Relaxed structures from a DFT study of BF3 adsorbed on Ru(0001), with a quarter layer of O in hcp hollows (2×2)

They can include metastable forms and reference structures, such as a clean host or a free molecule. Learned potentials proposed many of the starting structures, and made any amorphous part.

A slab (BF3O4Ru64), relaxed in r2SCAN+rVV10 with the first 32 atoms held:
72
Lattice="10.788 0 0 -5.394 9.3427 0 0 0 24" pbc="T T F"
Ru 0 1.557 5
Ru 2.697 1.557 5
Ru 5.394 1.557 5
Ru 8.091 1.557 5
Ru -1.349 3.893 5
Ru 1.349 3.893 5
Ru 4.045 3.893 5
Ru 6.743 3.893 5
Ru -2.697 6.229 5
Ru 0 6.229 5
Ru 2.697 6.229 5
Ru 5.394 6.229 5
Ru -4.045 8.564 5
Ru -1.349 8.564 5
Ru 1.349 8.564 5
Ru 4.045 8.564 5
Ru 1.349 0.779 7.126
Ru 4.045 0.779 7.126
Ru 6.743 0.779 7.126
Ru 9.44 0.779 7.126
Ru 0 3.114 7.126
Ru 2.697 3.114 7.126
Ru 5.394 3.114 7.126
Ru 8.091 3.114 7.126
Ru -1.349 5.45 7.126
Ru 1.349 5.45 7.126
Ru 4.045 5.45 7.126
Ru 6.743 5.45 7.126
Ru -2.697 7.786 7.126
Ru 0 7.786 7.126
Ru 2.697 7.786 7.126
Ru 5.394 7.786 7.126
Ru 0.01 1.551 9.217
Ru 5.398 1.55 9.217
Ru -2.691 6.226 9.225
Ru 2.704 6.227 9.211
Ru 2.702 1.522 9.28
Ru 8.094 1.542 9.29
Ru -1.32 3.894 9.26
Ru 1.327 3.906 9.268
Ru 4.07 3.902 9.273
Ru 6.717 3.898 9.258
Ru 0.015 6.207 9.256
Ru 5.387 6.206 9.257
Ru -4.015 8.569 9.272
Ru -1.376 8.573 9.268
Ru 1.375 8.58 9.278
Ru 4.022 8.583 9.275
Ru 2.695 3.109 11.271
Ru 8.091 3.164 11.301
Ru -1.236 5.403 11.319
Ru 6.642 5.407 11.315
Ru -0.008 7.782 11.267
Ru 5.401 7.783 11.267
Ru 1.439 0.715 11.37
Ru 3.964 0.721 11.369
Ru 6.825 0.728 11.367
Ru 9.367 0.733 11.365
Ru 0.015 3.201 11.353
Ru 5.378 3.2 11.353
Ru 1.272 5.41 11.354
Ru 4.13 5.403 11.356
Ru -2.697 7.841 11.382
Ru 2.697 7.877 11.363
O 0.019 1.56 12.472
O 5.388 1.558 12.473
O 2.703 6.217 12.477
O -2.692 6.049 12.633
F 8.089 3.817 13.469
B -2.696 5.221 13.938
F -1.542 5.46 14.598
F 6.939 5.466 14.596

A slab (BF3O4Ru64), relaxed in r2SCAN+rVV10 with the first 32 atoms held:
72
Lattice="10.788 0 0 -5.394 9.3427 0 0 0 24" pbc="T T F"
Ru 0 1.557 5
Ru 2.697 1.557 5
Ru 5.394 1.557 5
Ru 8.091 1.557 5
Ru -1.349 3.893 5
Ru 1.349 3.893 5
Ru 4.045 3.893 5
Ru 6.743 3.893 5
Ru -2.697 6.229 5
Ru 0 6.229 5
Ru 2.697 6.229 5
Ru 5.394 6.229 5
Ru -4.045 8.564 5
Ru -1.349 8.564 5
Ru 1.349 8.564 5
Ru 4.045 8.564 5
Ru 1.349 0.779 7.126
Ru 4.045 0.779 7.126
Ru 6.743 0.779 7.126
Ru 9.44 0.779 7.126
Ru 0 3.114 7.126
Ru 2.697 3.114 7.126
Ru 5.394 3.114 7.126
Ru 8.091 3.114 7.126
Ru -1.349 5.45 7.126
Ru 1.349 5.45 7.126
Ru 4.045 5.45 7.126
Ru 6.743 5.45 7.126
Ru -2.697 7.786 7.126
Ru 0 7.786 7.126
Ru 2.697 7.786 7.126
Ru 5.394 7.786 7.126
Ru 0.005 1.553 9.225
Ru 5.404 1.552 9.217
Ru -2.692 6.224 9.211
Ru 2.705 6.228 9.217
Ru 2.71 1.532 9.26
Ru 8.102 1.528 9.272
Ru -1.332 3.91 9.257
Ru 1.331 3.913 9.258
Ru 4.061 3.898 9.29
Ru 6.714 3.904 9.275
Ru 0.004 6.203 9.272
Ru 5.394 6.198 9.278
Ru -4.019 8.562 9.257
Ru -1.371 8.576 9.268
Ru 1.381 8.578 9.28
Ru 4.024 8.583 9.268
Ru 1.445 0.705 11.319
Ru 2.653 3.09 11.301
Ru 8.097 3.11 11.267
Ru -0.014 3.223 11.315
Ru 0.004 7.79 11.271
Ru 5.393 7.795 11.267
Ru 3.978 0.722 11.353
Ru 6.843 0.732 11.37
Ru 9.391 0.751 11.381
Ru 5.397 3.2 11.364
Ru -1.265 5.4 11.356
Ru 1.267 5.421 11.353
Ru 4.13 5.404 11.367
Ru 6.663 5.404 11.362
Ru -2.7 7.872 11.354
Ru 2.706 7.885 11.369
O 5.401 1.539 12.472
O -2.684 6.229 12.476
O 2.693 6.233 12.473
O 0.156 1.64 12.632
F 2.084 2.762 13.47
B 0.869 2.056 13.937
F 1.239 0.937 14.595
F 0.079 2.93 14.595

A slab (BF3O4Ru64), relaxed in rev-vdW-DF2 with the first 32 atoms held:
72
Lattice="10.8452 0 0 -5.4226 9.3922 0 0 0 24.1272" pbc="T T F"
Ru 0 1.565 5.027
Ru 2.711 1.565 5.027
Ru 5.423 1.565 5.027
Ru 8.134 1.565 5.027
Ru -1.356 3.914 5.027
Ru 1.356 3.914 5.027
Ru 4.066 3.914 5.027
Ru 6.779 3.914 5.027
Ru -2.711 6.262 5.027
Ru 0 6.262 5.027
Ru 2.711 6.262 5.027
Ru 5.423 6.262 5.027
Ru -4.066 8.609 5.027
Ru -1.356 8.609 5.027
Ru 1.356 8.609 5.027
Ru 4.066 8.609 5.027
Ru 1.356 0.783 7.164
Ru 4.066 0.783 7.164
Ru 6.779 0.783 7.164
Ru 9.49 0.783 7.164
Ru 0 3.131 7.164
Ru 2.711 3.131 7.164
Ru 5.423 3.131 7.164
Ru 8.134 3.131 7.164
Ru -1.356 5.479 7.164
Ru 1.356 5.479 7.164
Ru 4.066 5.479 7.164
Ru 6.779 5.479 7.164
Ru -2.711 7.827 7.164
Ru 0 7.827 7.164
Ru 2.711 7.827 7.164
Ru 5.423 7.827 7.164
Ru 2.716 1.532 9.326
Ru 0.009 1.559 9.268
Ru 5.426 1.559 9.268
Ru 8.137 1.552 9.339
Ru -1.329 3.915 9.308
Ru 1.335 3.926 9.314
Ru 4.09 3.922 9.319
Ru 6.754 3.918 9.307
Ru 0.014 6.242 9.303
Ru 5.415 6.241 9.303
Ru -2.706 6.26 9.274
Ru 2.717 6.26 9.262
Ru -4.039 8.614 9.318
Ru -1.381 8.618 9.315
Ru 1.38 8.625 9.325
Ru 4.044 8.628 9.322
Ru 2.709 3.126 11.332
Ru -0.009 7.823 11.328
Ru 5.43 7.824 11.328
Ru 1.445 0.72 11.429
Ru 3.987 0.727 11.428
Ru 6.859 0.733 11.427
Ru 9.418 0.738 11.424
Ru 0.015 3.216 11.412
Ru 5.405 3.213 11.413
Ru 8.133 3.179 11.365
Ru -1.249 5.436 11.377
Ru 1.28 5.44 11.413
Ru 4.151 5.432 11.415
Ru 6.683 5.442 11.373
Ru -2.712 7.875 11.44
Ru 2.711 7.916 11.422
O 0.019 1.568 12.539
O 5.417 1.566 12.54
O 2.718 6.249 12.543
O -2.706 6.08 12.702
F 8.131 3.845 13.566
B -2.704 5.261 14.032
F -1.537 5.51 14.683
F 6.985 5.524 14.697

A slab (BF3O4Ru64), relaxed in vdW-DF2 with the first 32 atoms held:
72
Lattice="11.1785 0 0 -5.5893 9.6809 0 0 0 24.8688" pbc="T T F"
Ru 0 1.613 5.181
Ru 2.795 1.613 5.181
Ru 5.589 1.613 5.181
Ru 8.384 1.613 5.181
Ru -1.398 4.034 5.181
Ru 1.398 4.034 5.181
Ru 4.191 4.034 5.181
Ru 6.987 4.034 5.181
Ru -2.795 6.455 5.181
Ru 0 6.455 5.181
Ru 2.795 6.455 5.181
Ru 5.589 6.455 5.181
Ru -4.191 8.874 5.181
Ru -1.398 8.874 5.181
Ru 1.398 8.874 5.181
Ru 4.191 8.874 5.181
Ru 1.398 0.807 7.384
Ru 4.191 0.807 7.384
Ru 6.987 0.807 7.384
Ru 9.782 0.807 7.384
Ru 0 3.227 7.384
Ru 2.795 3.227 7.384
Ru 5.589 3.227 7.384
Ru 8.384 3.227 7.384
Ru -1.398 5.647 7.384
Ru 1.398 5.647 7.384
Ru 4.191 5.647 7.384
Ru 6.987 5.647 7.384
Ru -2.795 8.068 7.384
Ru 0 8.068 7.384
Ru 2.795 8.068 7.384
Ru 5.589 8.068 7.384
Ru 0.008 1.608 9.545
Ru 5.593 1.607 9.544
Ru 2.8 6.454 9.538
Ru 2.799 1.574 9.616
Ru 8.387 1.598 9.634
Ru -1.367 4.037 9.598
Ru 1.372 4.048 9.602
Ru 4.219 4.045 9.608
Ru 6.958 4.04 9.595
Ru 0.014 6.43 9.591
Ru 5.581 6.429 9.591
Ru -2.789 6.453 9.555
Ru -4.158 8.881 9.608
Ru -1.429 8.885 9.604
Ru 1.427 8.893 9.616
Ru 4.163 8.896 9.611
Ru 2.793 3.222 11.672
Ru 8.382 3.278 11.708
Ru -1.267 5.593 11.728
Ru 6.868 5.599 11.723
Ru -0.011 8.063 11.669
Ru 5.597 8.064 11.668
Ru 1.501 0.733 11.786
Ru 4.098 0.74 11.784
Ru 7.082 0.75 11.784
Ru 9.697 0.755 11.78
Ru 0.016 3.329 11.768
Ru 5.572 3.328 11.768
Ru 1.311 5.601 11.767
Ru 4.287 5.594 11.77
Ru -2.795 8.145 11.803
Ru 2.794 8.173 11.778
O 0.023 1.616 12.877
O 5.581 1.615 12.879
O 2.802 6.442 12.884
O -2.789 6.282 13.037
F 8.382 4.096 14.043
B -2.79 5.533 14.432
F -1.619 5.84 15.078
F 7.223 5.85 15.083
